Relaxed structures from a DFT study of Bi on Rh's site at the 1/2⟨110⟩ 60° dislocation in Rh (Fm-3m)

They can include metastable forms and reference structures, such as a clean host or a free molecule. Learned potentials proposed many of the starting structures, and made any amorphous part.

The defect in the dipole's cell (BiRh629), relaxed in PBEsol with the first 429 atoms held:
630
Lattice="40.6923 0 -0.6684 1.2043 26.2167 0.6924 0 0 8.0214" pbc="T T T"
Rh 19.523 1.009 -0.283
Rh 21.156 3.115 -0.21
Rh 19.806 7.525 -0.113
Rh 23.121 18.385 0.141
Rh 27.5 18.365 0.097
Rh 2.021 7.829 0.24
Rh 25.531 20.588 0.215
Rh 30.449 20.615 0.274
Rh 27.092 22.721 0.34
Rh 22.22 22.829 0.285
Rh 23.88 24.935 0.37
Rh 31.973 22.773 0.484
Rh 35.343 20.712 0.672
Rh 36.815 22.917 0.705
Rh 2.701 1.299 0.774
Rh 40.088 20.876 0.786
Rh 41.566 23.092 0.764
Rh 7.524 1.367 0.937
Rh 4.237 3.482 0.891
Rh 40.325 14.306 0.942
Rh 38.699 18.637 0.91
Rh 17.13 1.117 1.041
Rh 12.33 1.321 1.006
Rh 9.119 3.534 1.036
Rh 37.264 16.377 1.008
Rh 21.91 0.917 1.071
Rh 18.78 3.206 1.115
Rh 13.991 3.427 1.091
Rh 5.761 5.64 1.101
Rh 34.191 18.426 1.138
Rh 20.435 5.313 1.179
Rh 15.682 5.508 1.171
Rh 10.679 5.668 1.161
Rh 17.535 7.624 1.223
Rh 13.092 7.872 1.235
Rh 8.712 7.89 1.279
Rh 19.139 9.757 1.275
Rh 14.644 9.988 1.295
Rh 10.167 10.113 1.344
Rh 20.701 11.896 1.32
Rh 16.198 12.118 1.341
Rh 4.257 7.856 1.431
Rh 5.706 10.07 1.444
Rh 7.198 12.293 1.428
Rh 11.697 12.292 1.371
Rh 22.263 14.033 1.359
Rh 17.765 14.255 1.383
Rh 13.247 14.443 1.402
Rh 8.709 14.504 1.432
Rh 23.808 16.174 1.398
Rh 19.325 16.389 1.43
Rh 14.805 16.59 1.442
Rh 29.72 18.397 1.384
Rh 2.382 25.305 1.436
Rh 2.685 12.212 1.54
Rh 4.172 14.444 1.496
Rh 1.112 16.556 1.548
Rh 5.676 16.668 1.478
Rh 10.244 16.691 1.451
Rh 25.307 18.332 1.461
Rh 20.916 18.511 1.486
Rh 16.405 18.732 1.489
Rh 2.59 18.792 1.498
Rh 7.199 18.879 1.478
Rh 11.812 18.861 1.483
Rh 22.987 20.644 1.546
Rh 18.137 20.854 1.539
Rh 4.077 21.012 1.474
Rh 13.427 21.012 1.526
Rh 8.749 21.069 1.501
Rh 5.6 23.218 1.488
Rh 7.151 25.407 1.544
Rh 1.209 9.975 1.613
Rh 28.017 20.592 1.568
Rh 24.642 22.739 1.644
Rh 19.818 22.943 1.608
Rh 15.054 23.141 1.586
Rh 10.326 23.24 1.551
Rh 11.919 25.398 1.622
Rh 32.883 20.661 1.745
Rh 29.538 22.744 1.726
Rh 26.279 24.889 1.735
Rh 21.478 25.03 1.687
Rh 16.687 25.248 1.658
Rh 34.413 22.821 1.972
Rh 0.304 1.219 2.051
Rh 1.797 3.434 2.077
Rh 37.731 20.793 2.1
Rh 39.194 23.009 2.075
Rh 40.692 25.222 2.07
Rh 5.11 1.342 2.204
Rh 40.986 18.722 2.196
Rh 9.931 1.367 2.315
Rh 6.673 3.512 2.323
Rh 3.327 5.594 2.303
Rh 41.111 12.137 2.288
Rh 39.531 16.474 2.272
Rh 36.434 18.532 2.334
Rh 19.523 1.009 2.391
Rh 14.732 1.227 2.363
Rh 16.392 3.313 2.441
Rh 11.568 3.517 2.406
Rh 21.156 3.115 2.464
Rh 18.073 5.403 2.511
Rh 13.223 5.612 2.504
Rh 8.193 5.663 2.482
Rh 19.806 7.525 2.561
Rh 15.296 7.746 2.563
Rh 10.905 7.923 2.589
Rh 16.886 9.868 2.619
Rh 31.955 18.4 2.62
Rh 6.492 7.859 2.666
Rh 7.936 10.096 2.723
Rh 12.404 10.082 2.652
Rh 18.446 12.002 2.666
Rh 13.949 12.223 2.691
Rh 9.446 12.31 2.731
Rh 20.013 14.139 2.709
Rh 15.511 14.36 2.73
Rh 4.946 12.263 2.812
Rh 6.442 14.485 2.795
Rh 10.978 14.492 2.751
Rh 21.568 16.268 2.755
Rh 17.072 16.499 2.775
Rh 3.393 16.621 2.843
Rh 7.96 16.694 2.798
Rh 12.528 16.655 2.783
Rh 23.121 18.385 2.815
Rh 27.5 18.365 2.771
Rh 18.676 18.633 2.826
Rh 4.893 18.845 2.82
Rh 14.114 18.809 2.823
Rh 9.506 18.885 2.816
Rh 1.739 20.95 2.801
Rh 6.413 21.054 2.822
Rh 3.238 23.165 2.794
Rh 4.764 25.371 2.82
Rh 2.021 7.829 2.913
Rh 3.464 10.04 2.855
Rh 1.901 14.385 2.884
Rh 25.531 20.588 2.889
Rh 30.449 20.615 2.948
Rh 20.527 20.749 2.879
Rh 15.775 20.943 2.871
Rh 11.086 21.055 2.852
Rh 17.43 23.051 2.935
Rh 7.963 23.243 2.859
Rh 12.687 23.206 2.908
Rh 9.538 25.418 2.928
Rh 27.092 22.721 3.014
Rh 22.22 22.829 2.959
Rh 23.88 24.935 3.044
Rh 19.08 25.14 3.009
Rh 14.3 25.339 2.979
Rh 31.973 22.773 3.157
Rh 35.343 20.712 3.346
Rh 2.701 1.299 3.447
Rh 36.815 22.917 3.379
Rh 41.566 23.092 3.438
Rh 40.088 20.876 3.459
Rh 7.524 1.367 3.611
Rh 4.237 3.482 3.565
Rh 40.325 14.306 3.616
Rh 38.699 18.637 3.584
Rh 21.91 0.917 3.744
Rh 17.13 1.117 3.714
Rh 12.33 1.321 3.679
Rh 9.119 3.534 3.71
Rh 37.264 16.377 3.682
Rh 18.78 3.206 3.788
Rh 13.991 3.427 3.765
Rh 15.682 5.508 3.845
Rh 5.761 5.64 3.775
Rh 10.679 5.668 3.835
Rh 34.191 18.426 3.811
Rh 20.435 5.313 3.852
Rh 17.535 7.624 3.897
Rh 13.092 7.872 3.909
Rh 19.139 9.757 3.949
Rh 8.712 7.89 3.953
Rh 14.644 9.988 3.969
Rh 10.167 10.113 4.018
Rh 20.7 11.896 3.994
Rh 16.198 12.118 4.015
Rh 11.697 12.292 4.044
Rh 22.263 14.033 4.033
Rh 4.257 7.856 4.105
Rh 5.706 10.07 4.117
Rh 7.198 12.293 4.102
Rh 17.765 14.255 4.057
Rh 13.247 14.443 4.076
Rh 8.709 14.504 4.106
Rh 23.808 16.174 4.072
Rh 19.325 16.389 4.104
Rh 14.805 16.59 4.116
Rh 10.244 16.691 4.125
Rh 25.307 18.332 4.135
Rh 29.72 18.397 4.058
Rh 4.077 21.012 4.148
Rh 2.382 25.305 4.11
Rh 2.685 12.212 4.213
Rh 4.172 14.444 4.17
Rh 1.112 16.556 4.222
Rh 5.676 16.668 4.152
Rh 20.916 18.511 4.16
Rh 16.405 18.732 4.162
Rh 2.59 18.792 4.172
Rh 7.199 18.879 4.152
Rh 11.812 18.861 4.156
Rh 22.987 20.644 4.22
Rh 28.017 20.592 4.242
Rh 18.137 20.854 4.213
Rh 13.427 21.012 4.2
Rh 8.749 21.069 4.175
Rh 5.6 23.218 4.161
Rh 10.326 23.24 4.225
Rh 7.151 25.407 4.217
Rh 1.209 9.975 4.286
Rh 24.642 22.739 4.318
Rh 19.818 22.943 4.282
Rh 15.054 23.141 4.26
Rh 16.687 25.248 4.332
Rh 11.919 25.398 4.295
Rh 32.883 20.661 4.419
Rh 29.538 22.744 4.4
Rh 26.279 24.889 4.408
Rh 21.478 25.03 4.36
Rh 34.413 22.821 4.646
Rh 0.304 1.219 4.725
Rh 39.194 23.009 4.749
Rh 40.692 25.222 4.744
Rh 1.797 3.434 4.751
Rh 37.731 20.793 4.774
Rh 5.11 1.342 4.877
Rh 39.531 16.474 4.946
Rh 40.986 18.722 4.87
Rh 14.732 1.227 5.036
Rh 9.931 1.367 4.989
Rh 6.672 3.512 4.996
Rh 3.327 5.594 4.977
Rh 41.111 12.137 4.962
Rh 36.434 18.532 5.008
Rh 19.523 1.009 5.065
Rh 21.156 3.115 5.138
Rh 16.392 3.313 5.115
Rh 11.568 3.517 5.079
Rh 18.073 5.403 5.184
Rh 13.223 5.612 5.177
Rh 8.193 5.663 5.156
Rh 19.806 7.525 5.234
Rh 15.296 7.746 5.237
Rh 6.492 7.859 5.34
Rh 10.905 7.923 5.263
Rh 16.886 9.868 5.293
Rh 12.404 10.082 5.325
Rh 18.446 12.002 5.34
Rh 31.955 18.4 5.294
Rh 7.936 10.096 5.397
Rh 13.949 12.223 5.365
Rh 9.446 12.31 5.404
Rh 20.013 14.139 5.382
Rh 15.511 14.36 5.403
Rh 10.978 14.492 5.425
Rh 21.568 16.268 5.429
Rh 17.072 16.499 5.448
Rh 27.5 18.365 5.445
Rh 3.464 10.04 5.529
Rh 4.946 12.263 5.486
Rh 6.442 14.485 5.469
Rh 3.393 16.621 5.517
Rh 7.96 16.694 5.472
Rh 12.528 16.655 5.456
Rh 23.121 18.385 5.488
Rh 18.676 18.633 5.5
Rh 4.893 18.845 5.494
Rh 14.114 18.809 5.497
Rh 9.506 18.885 5.49
Rh 1.739 20.95 5.475
Rh 15.775 20.943 5.544
Rh 6.413 21.054 5.496
Rh 11.086 21.055 5.526
Rh 3.238 23.165 5.468
Rh 7.963 23.243 5.533
Rh 4.764 25.371 5.494
Rh 2.021 7.829 5.587
Rh 1.901 14.385 5.557
Rh 25.531 20.588 5.563
Rh 30.449 20.615 5.622
Rh 20.527 20.749 5.552
Rh 22.22 22.829 5.633
Rh 17.43 23.051 5.608
Rh 12.687 23.206 5.582
Rh 9.538 25.418 5.602
Rh 27.091 22.721 5.688
Rh 23.88 24.935 5.718
Rh 19.08 25.14 5.682
Rh 14.3 25.339 5.653
Rh 31.973 22.773 5.831
Rh 35.343 20.712 6.02
Rh 2.701 1.299 6.121
Rh 40.088 20.876 6.133
Rh 36.815 22.917 6.052
Rh 41.566 23.092 6.112
Rh 4.237 3.482 6.239
Rh 7.524 1.367 6.284
Rh 40.325 14.306 6.29
Rh 38.699 18.637 6.258
Rh 21.91 0.917 6.418
Rh 17.13 1.117 6.388
Rh 12.33 1.321 6.353
Rh 13.991 3.427 6.438
Rh 9.119 3.534 6.383
Rh 5.761 5.64 6.449
Rh 37.264 16.377 6.356
Rh 18.78 3.206 6.462
Rh 20.435 5.313 6.526
Rh 15.682 5.508 6.518
Rh 10.679 5.668 6.509
Rh 34.191 18.426 6.485
Rh 17.535 7.624 6.571
Rh 8.712 7.89 6.627
Rh 13.092 7.872 6.583
Rh 19.139 9.757 6.622
Rh 14.644 9.988 6.643
Rh 10.167 10.113 6.691
Rh 20.701 11.896 6.667
Rh 16.198 12.118 6.689
Rh 11.697 12.292 6.718
Rh 22.263 14.033 6.706
Rh 17.765 14.255 6.731
Rh 23.808 16.174 6.746
Rh 29.72 18.397 6.731
Rh 4.257 7.856 6.778
Rh 5.706 10.071 6.791
Rh 7.198 12.293 6.775
Rh 4.172 14.444 6.843
Rh 13.247 14.443 6.75
Rh 8.709 14.504 6.78
Rh 19.325 16.389 6.778
Rh 14.805 16.59 6.79
Rh 5.676 16.668 6.826
Rh 10.244 16.691 6.799
Rh 25.307 18.332 6.808
Rh 20.916 18.511 6.834
Rh 16.405 18.732 6.836
Rh 2.59 18.792 6.846
Rh 7.199 18.879 6.826
Rh 11.812 18.861 6.83
Rh 4.077 21.012 6.821
Rh 8.749 21.069 6.848
Rh 5.6 23.218 6.835
Rh 2.382 25.305 6.784
Rh 2.685 12.212 6.887
Rh 1.112 16.556 6.895
Rh 22.987 20.644 6.893
Rh 28.017 20.592 6.915
Rh 18.137 20.854 6.886
Rh 13.427 21.012 6.874
Rh 15.054 23.141 6.934
Rh 10.326 23.24 6.898
Rh 7.151 25.407 6.891
Rh 1.209 9.975 6.96
Rh 24.642 22.739 6.991
Rh 19.818 22.943 6.956
Rh 21.478 25.03 7.035
Rh 16.687 25.248 7.006
Rh 11.919 25.398 6.969
Rh 32.883 20.661 7.092
Rh 29.538 22.743 7.074
Rh 26.279 24.889 7.082
Rh 34.413 22.821 7.319
Rh 0.304 1.219 7.398
Rh 1.797 3.434 7.424
Rh 37.731 20.793 7.447
Rh 39.194 23.009 7.422
Rh 40.692 25.222 7.417
Rh 40.986 18.722 7.544
Rh 5.11 1.342 7.551
Rh 41.111 12.137 7.635
Rh 39.531 16.474 7.62
Rh 14.732 1.227 7.71
Rh 9.931 1.367 7.662
Rh 6.672 3.512 7.67
Rh 3.327 5.594 7.651
Rh 36.434 18.532 7.681
Rh 16.392 3.313 7.788
Rh 11.568 3.517 7.753
Rh 8.193 5.663 7.829
Rh 18.073 5.403 7.858
Rh 13.223 5.612 7.851
Rh 15.296 7.746 7.911
Rh 10.905 7.924 7.936
Rh 6.492 7.859 8.014
Rh 16.886 9.868 7.967
Rh 12.404 10.082 7.999
Rh 18.446 12.002 8.014
Rh 13.949 12.223 8.038
Rh 31.955 18.4 7.967
Rh 7.936 10.096 8.07
Rh 9.446 12.31 8.078
Rh 20.013 14.139 8.057
Rh 15.511 14.36 8.078
Rh 6.442 14.485 8.143
Rh 10.978 14.492 8.1
Rh 21.568 16.268 8.102
Rh 17.072 16.499 8.123
Rh 7.96 16.694 8.146
Rh 12.528 16.655 8.131
Rh 1.739 20.95 8.149
Rh 3.238 23.165 8.142
Rh 3.464 10.04 8.202
Rh 4.946 12.263 8.16
Rh 1.901 14.385 8.232
Rh 3.393 16.621 8.191
Rh 18.676 18.633 8.174
Rh 4.893 18.845 8.168
Rh 14.114 18.809 8.171
Rh 9.506 18.885 8.164
Rh 20.527 20.749 8.227
Rh 15.775 20.943 8.219
Rh 6.413 21.054 8.171
Rh 11.086 21.055 8.2
Rh 7.963 23.243 8.207
Rh 4.764 25.371 8.168
Rh 17.43 23.051 8.283
Rh 12.687 23.206 8.256
Rh 14.3 25.339 8.327
Rh 9.538 25.418 8.276
Rh 19.08 25.14 8.357
Rh 39.644 9.879 -0.301
Rh 29.056 0.839 -0.171
Rh 24.287 0.855 -0.247
Rh 25.875 3.01 -0.178
Rh 22.778 5.243 -0.15
Rh 33.688 7.467 -0.154
Rh 38.217 7.617 -0.202
Rh 35.113 9.707 -0.176
Rh 36.586 11.953 -0.236
Rh 33.528 14.053 -0.165
Rh 33.836 0.936 -0.058
Rh 30.608 3.018 -0.114
Rh 35.343 3.156 -0.056
Rh 27.443 5.177 -0.128
Rh 32.16 5.175 -0.127
Rh 36.824 5.377 -0.077
Rh 24.384 7.396 -0.105
Rh 28.941 7.373 -0.131
Rh 25.961 9.566 -0.074
Rh 21.403 9.668 -0.066
Rh 30.516 9.656 -0.128
Rh 27.499 11.756 -0.055
Rh 32.04 11.831 -0.122
Rh 38.603 1.122 0.007
Rh 40.092 3.337 0.004
Rh 22.962 11.814 -0.026
Rh 24.513 13.966 0.006
Rh 29.01 13.976 -0.049
Rh 26.044 16.144 0.033
Rh 28.683 24.885 0.438
Rh 33.51 24.951 0.602
Rh 0.871 5.543 0.704
Rh 38.305 25.128 0.701
Rh 40.475 7.723 1.048
Rh 38.848 12.045 1.03
Rh 26.669 0.834 1.121
Rh 23.519 3.048 1.141
Rh 37.381 9.783 1.108
Rh 35.794 14.12 1.095
Rh 31.448 0.875 1.229
Rh 28.222 2.985 1.187
Rh 29.747 5.133 1.227
Rh 25.114 5.199 1.197
Rh 34.478 5.301 1.249
Rh 22.092 7.448 1.227
Rh 26.683 7.368 1.235
Bi 31.312 7.4 1.233
Rh 35.938 7.536 1.186
Rh 32.855 9.699 1.203
Rh 34.324 11.897 1.164
Rh 31.265 14.002 1.238
Rh 32.747 16.219 1.196
Rh 36.216 1.029 1.312
Rh 32.979 3.069 1.256
Rh 37.714 3.244 1.306
Rh 39.179 5.461 1.283
Rh 23.679 9.603 1.267
Rh 28.247 9.564 1.252
Rh 25.23 11.766 1.299
Rh 29.764 11.793 1.256
Rh 26.762 13.949 1.321
Rh 28.274 16.165 1.328
Rh 31.099 24.909 1.845
Rh 35.909 25.03 1.999
Rh 24.287 0.855 2.427
Rh 39.644 9.879 2.373
Rh 36.586 11.953 2.441
Rh 38.061 14.214 2.351
Rh 35.004 16.282 2.438
Rh 29.057 0.84 2.506
Rh 25.874 3.011 2.5
Rh 22.778 5.243 2.523
Rh 38.218 7.618 2.471
Rh 35.114 9.708 2.502
Rh 33.527 14.052 2.513
Rh 33.835 0.936 2.614
Rh 30.609 3.018 2.564
Rh 35.343 3.157 2.617
Rh 27.442 5.178 2.551
Rh 32.162 5.174 2.611
Rh 36.824 5.377 2.596
Rh 24.384 7.396 2.567
Rh 28.939 7.374 2.607
Rh 33.688 7.465 2.58
Rh 25.96 9.566 2.599
Rh 21.403 9.668 2.608
Rh 30.513 9.656 2.605
Rh 22.962 11.814 2.647
Rh 27.499 11.756 2.618
Rh 32.04 11.831 2.557
Rh 29.01 13.976 2.623
Rh 30.505 16.19 2.608
Rh 38.603 1.122 2.68
Rh 40.092 3.337 2.677
Rh 24.512 13.966 2.68
Rh 26.044 16.144 2.707
Rh 28.683 24.885 3.112
Rh 33.51 24.951 3.276
Rh 0.872 5.543 3.377
Rh 38.304 25.128 3.375
Rh 40.475 7.723 3.722
Rh 38.848 12.045 3.704
Rh 26.67 0.835 3.795
Rh 23.519 3.048 3.815
Rh 37.383 9.786 3.782
Rh 34.313 11.875 3.838
Rh 35.795 14.12 3.769
Rh 31.446 0.873 3.903
Rh 28.243 3.007 3.863
Rh 32.989 3.061 3.941
Rh 25.112 5.197 3.872
Rh 29.796 5.198 3.901
Rh 34.487 5.296 3.929
Rh 22.091 7.448 3.902
Rh 26.671 7.371 3.919
Rh 31.316 7.411 3.946
Rh 35.949 7.532 3.867
Rh 23.677 9.603 3.94
Rh 28.238 9.57 3.934
Rh 32.82 9.637 3.878
Rh 29.759 11.802 3.94
Rh 31.266 14.004 3.913
Rh 32.747 16.219 3.87
Rh 36.217 1.027 3.985
Rh 37.715 3.243 3.979
Rh 39.181 5.461 3.956
Rh 25.229 11.767 3.971
Rh 26.761 13.951 3.994
Rh 28.273 16.164 4.003
Rh 31.099 24.909 4.519
Rh 35.909 25.03 4.674
Rh 39.646 9.878 5.047
Rh 38.06 14.213 5.025
Rh 24.289 0.857 5.101
Rh 38.212 7.617 5.147
Rh 36.581 11.951 5.113
Rh 35.003 16.281 5.111
Rh 29.058 0.845 5.179
Rh 25.882 3.014 5.172
Rh 30.612 3.03 5.235
Rh 22.776 5.244 5.197
Rh 27.455 5.185 5.222
Rh 24.39 7.396 5.242
Rh 28.995 7.381 5.248
Rh 33.636 7.459 5.225
Rh 30.525 9.602 5.247
Rh 35.104 9.701 5.174
Rh 32.039 11.818 5.228
Rh 33.528 14.046 5.184
Rh 33.832 0.942 5.288
Rh 35.351 3.154 5.292
Rh 32.145 5.229 5.252
Rh 36.83 5.372 5.27
Rh 25.955 9.573 5.273
Rh 21.403 9.668 5.281
Rh 22.962 11.814 5.321
Rh 27.492 11.759 5.293
Rh 29.011 13.969 5.297
Rh 30.504 16.192 5.281
Rh 38.603 1.123 5.354
Rh 40.092 3.336 5.351
Rh 24.512 13.966 5.354
Rh 26.043 16.144 5.381
Rh 28.685 24.887 5.786
Rh 33.512 24.949 5.95
Rh 38.305 25.128 6.049
Rh 0.872 5.542 6.051
Rh 40.475 7.722 6.394
Rh 38.848 12.045 6.378
Rh 35.794 14.12 6.441
Rh 26.67 0.835 6.467
Rh 23.519 3.048 6.489
Rh 28.243 3.008 6.537
Rh 25.113 5.197 6.544
Rh 31.318 7.41 6.537
Rh 35.947 7.533 6.523
Rh 37.382 9.785 6.455
Rh 34.313 11.876 6.513
Rh 32.748 16.218 6.543
Rh 31.446 0.873 6.576
Rh 32.987 3.06 6.595
Rh 29.796 5.198 6.576
Rh 34.486 5.295 6.59
Rh 39.182 5.46 6.631
Rh 22.091 7.448 6.573
Rh 26.673 7.371 6.574
Rh 23.677 9.603 6.616
Rh 28.239 9.57 6.594
Rh 32.82 9.637 6.554
Rh 25.229 11.766 6.648
Rh 29.76 11.803 6.596
Rh 31.266 14.005 6.585
Rh 36.217 1.027 6.66
Rh 37.714 3.244 6.655
Rh 26.761 13.951 6.669
Rh 28.274 16.165 6.674
Rh 31.098 24.909 7.192
Rh 35.91 25.029 7.346
Rh 38.06 14.214 7.698
Rh 35.004 16.283 7.785
Rh 30.505 16.19 7.955

The defect in the perfect supercell (BiRh242), relaxed in PBEsol with the first 39 atoms held:
243
Lattice="20.8401 0 1.3369 11.5778 19.6482 1.3369 0 0 8.0214" pbc="T T T"
Rh 6.947 6.549 1.337
Rh 8.49 8.733 1.337
Rh 7.719 4.366 2.674
Rh 9.262 6.549 2.674
Rh 6.175 8.733 2.674
Rh 10.806 8.733 2.674
Rh 16.981 10.916 2.674
Rh 21.612 10.916 2.674
Rh 18.525 13.099 2.674
Rh 20.068 15.282 2.674
Rh 6.947 6.549 4.011
Rh 8.49 8.733 4.011
Rh 19.296 10.916 4.011
Rh 23.928 10.916 4.011
Rh 20.84 13.099 4.011
Rh 7.719 4.366 5.348
Rh 9.262 6.549 5.348
Rh 6.175 8.733 5.348
Rh 10.806 8.733 5.348
Rh 16.981 10.916 5.348
Rh 21.612 10.916 5.348
Rh 18.525 13.099 5.348
Rh 20.068 15.282 5.348
Rh 6.947 6.549 6.685
Rh 8.49 8.733 6.685
Rh 19.296 10.916 6.685
Rh 23.928 10.916 6.685
Rh 20.84 13.099 6.685
Rh 7.719 4.366 8.021
Rh 9.262 6.549 8.021
Rh 6.175 8.733 8.021
Rh 10.806 8.733 8.021
Rh 16.981 10.916 8.021
Rh 21.612 10.916 8.021
Rh 18.525 13.099 8.021
Rh 20.068 15.282 8.021
Rh 19.296 10.916 9.358
Rh 23.928 10.916 9.358
Rh 20.84 13.099 9.358
Rh 0.074 0.001 0.031
Rh 2.348 0 1.346
Rh 6.949 0 1.337
Rh 11.565 0 1.337
Rh 3.869 2.188 1.337
Rh 8.491 2.183 1.336
Rh 13.115 2.186 1.336
Rh 5.406 4.368 1.337
Rh 10.033 4.368 1.337
Rh 14.661 4.372 1.337
Rh 11.576 6.551 1.337
Rh 16.204 6.561 1.336
Rh 13.122 8.732 1.336
Rh 10.035 10.911 1.337
Rh 14.665 10.917 1.336
Rh 11.582 13.086 1.336
Rh 13.125 15.277 1.336
Rh 16.136 0 1.367
Rh 17.728 2.25 1.369
Rh 4.636 0 2.675
Rh 9.258 0 2.675
Rh 13.863 0 2.683
Rh 18.525 0.001 2.714
Rh 1.55 2.185 2.674
Rh 6.181 2.184 2.674
Rh 10.8 2.185 2.673
Rh 15.423 2.192 2.682
Rh 20.071 2.185 2.673
Rh 3.09 4.369 2.674
Rh 12.346 4.369 2.673
Rh 16.97 4.396 2.683
Rh 21.616 4.371 2.674
Rh 4.633 6.551 2.674
Rh 13.889 6.555 2.674
Rh 18.525 6.56 2.674
Rh 23.158 6.552 2.675
Rh 15.435 8.737 2.675
Rh 20.069 8.736 2.674
Rh 24.699 8.733 2.674
Rh 7.718 10.912 2.674
Rh 12.352 10.912 2.675
Rh 26.241 10.913 2.674
Rh 9.261 13.088 2.674
Rh 13.898 13.094 2.673
Rh 23.153 13.096 2.674
Rh 27.785 13.09 2.676
Rh 10.816 15.253 2.682
Rh 15.441 15.28 2.672
Rh 24.691 15.277 2.675
Rh 29.328 15.264 2.676
Rh 30.896 17.398 2.704
Rh 12.363 17.456 2.68
Rh 16.987 17.463 2.673
Rh 21.608 17.464 2.674
Rh 26.226 17.457 2.676
Rh 2.346 0 4.002
Rh 6.951 0 4.01
Rh 11.573 0 4.01
Rh 16.193 0.005 4.01
Rh 3.869 2.188 4.01
Rh 8.491 2.184 4.011
Rh 13.11 2.191 4.01
Rh 17.743 2.196 4.011
Rh 5.407 4.368 4.011
Rh 10.033 4.368 4.011
Rh 14.654 4.375 4.011
Rh 19.296 4.373 4.011
Rh 11.576 6.552 4.011
Rh 16.206 6.555 4.011
Rh 20.841 6.553 4.011
Rh 13.12 8.734 4.011
Rh 17.751 8.739 4.011
Rh 22.385 8.735 4.011
Rh 10.036 10.91 4.011
Rh 14.667 10.915 4.011
Rh 11.581 13.094 4.011
Rh 16.211 13.097 4.011
Rh 25.469 13.096 4.012
Rh 13.133 15.274 4.01
Rh 17.754 15.28 4.011
Rh 22.38 15.28 4.011
Rh 27.011 15.278 4.01
Rh 14.677 17.457 4.011
Rh 19.296 17.464 4.011
Rh 23.917 17.46 4.012
Rh 28.557 17.462 4.01
Rh 11.594 19.644 4.011
Rh 0.073 0 5.317
Rh 4.644 0 5.348
Rh 9.26 0 5.347
Rh 13.861 0 5.338
Rh 18.524 -0.001 5.308
Rh 1.561 2.191 5.345
Rh 6.179 2.185 5.347
Rh 10.8 2.185 5.348
Rh 15.424 2.192 5.341
Rh 20.07 2.187 5.348
Rh 3.095 4.372 5.346
Rh 12.346 4.369 5.349
Rh 16.971 4.396 5.34
Rh 21.616 4.371 5.348
Rh 4.634 6.553 5.348
Rh 13.89 6.555 5.348
Rh 18.526 6.561 5.348
Rh 23.158 6.553 5.347
Rh 15.435 8.737 5.346
Rh 20.069 8.736 5.347
Rh 24.7 8.733 5.347
Rh 7.718 10.913 5.348
Rh 12.352 10.912 5.347
Rh 26.243 10.914 5.348
Rh 9.262 13.088 5.348
Rh 13.898 13.094 5.348
Rh 23.154 13.098 5.347
Rh 27.786 13.096 5.348
Rh 10.817 15.253 5.339
Rh 15.441 15.28 5.349
Rh 24.697 15.28 5.347
Rh 29.331 15.276 5.348
Rh 12.364 17.456 5.34
Rh 16.987 17.463 5.348
Rh 21.605 17.465 5.348
Rh 26.237 17.464 5.348
Rh 30.884 17.452 5.347
Rh 2.337 0.002 6.685
Rh 6.948 0 6.685
Rh 11.565 0 6.685
Rh 16.135 0 6.654
Rh 3.868 2.187 6.684
Rh 8.49 2.183 6.685
Rh 13.116 2.185 6.685
Rh 17.731 2.25 6.654
Rh 5.406 4.369 6.685
Rh 10.032 4.367 6.685
Rh 14.662 4.372 6.685
Rh 19.299 4.385 6.683
Rh 11.576 6.55 6.685
Rh 16.205 6.562 6.685
Rh 20.842 6.559 6.682
Rh 13.122 8.732 6.685
Rh 17.752 8.737 6.685
Rh 22.386 8.736 6.685
Rh 10.035 10.911 6.685
Rh 14.665 10.917 6.685
Rh 11.583 13.087 6.686
Rh 16.211 13.098 6.684
Rh 25.469 13.097 6.684
Rh 13.126 15.277 6.684
Rh 17.754 15.281 6.684
Rh 22.381 15.28 6.684
Rh 27.011 15.278 6.684
Rh 14.672 17.463 6.685
Rh 19.296 17.465 6.685
Rh 23.918 17.46 6.684
Rh 28.556 17.463 6.686
Rh 4.644 0 8.021
Rh 9.261 0 8.021
Rh 13.872 -0.002 8.021
Bi 18.525 0 8.022
Rh 1.56 2.192 8.023
Rh 6.179 2.185 8.021
Rh 10.803 2.185 8.021
Rh 15.432 2.187 8.021
Rh 20.113 2.246 8.021
Rh 3.095 4.371 8.024
Rh 12.347 4.369 8.022
Rh 16.977 4.386 8.022
Rh 21.631 4.393 8.022
Rh 4.634 6.553 8.022
Rh 13.89 6.552 8.021
Rh 18.524 6.559 8.021
Rh 23.158 6.553 8.021
Rh 15.436 8.737 8.021
Rh 20.069 8.736 8.021
Rh 24.7 8.733 8.022
Rh 7.718 10.912 8.022
Rh 12.351 10.912 8.022
Rh 26.243 10.914 8.021
Rh 9.263 13.09 8.022
Rh 13.896 13.096 8.022
Rh 23.153 13.096 8.021
Rh 27.785 13.09 8.02
Rh 10.81 15.262 8.021
Rh 15.44 15.28 8.021
Rh 24.691 15.277 8.02
Rh 29.328 15.264 8.019
Rh 30.899 17.398 7.99
Rh 12.355 17.461 8.021
Rh 16.984 17.463 8.022
Rh 21.608 17.464 8.022
Rh 26.227 17.456 8.02
Rh 19.3 4.385 9.361
Rh 20.842 6.559 9.36
Rh 17.752 8.737 9.358
Rh 22.384 8.735 9.359
Rh 16.211 13.098 9.358
Rh 25.469 13.096 9.359
Rh 17.755 15.281 9.358
Rh 22.381 15.28 9.358
Rh 26.997 15.256 9.358
Rh 28.515 17.403 9.36
Rh 14.672 17.463 9.358
Rh 19.297 17.465 9.358
Rh 23.919 17.462 9.359
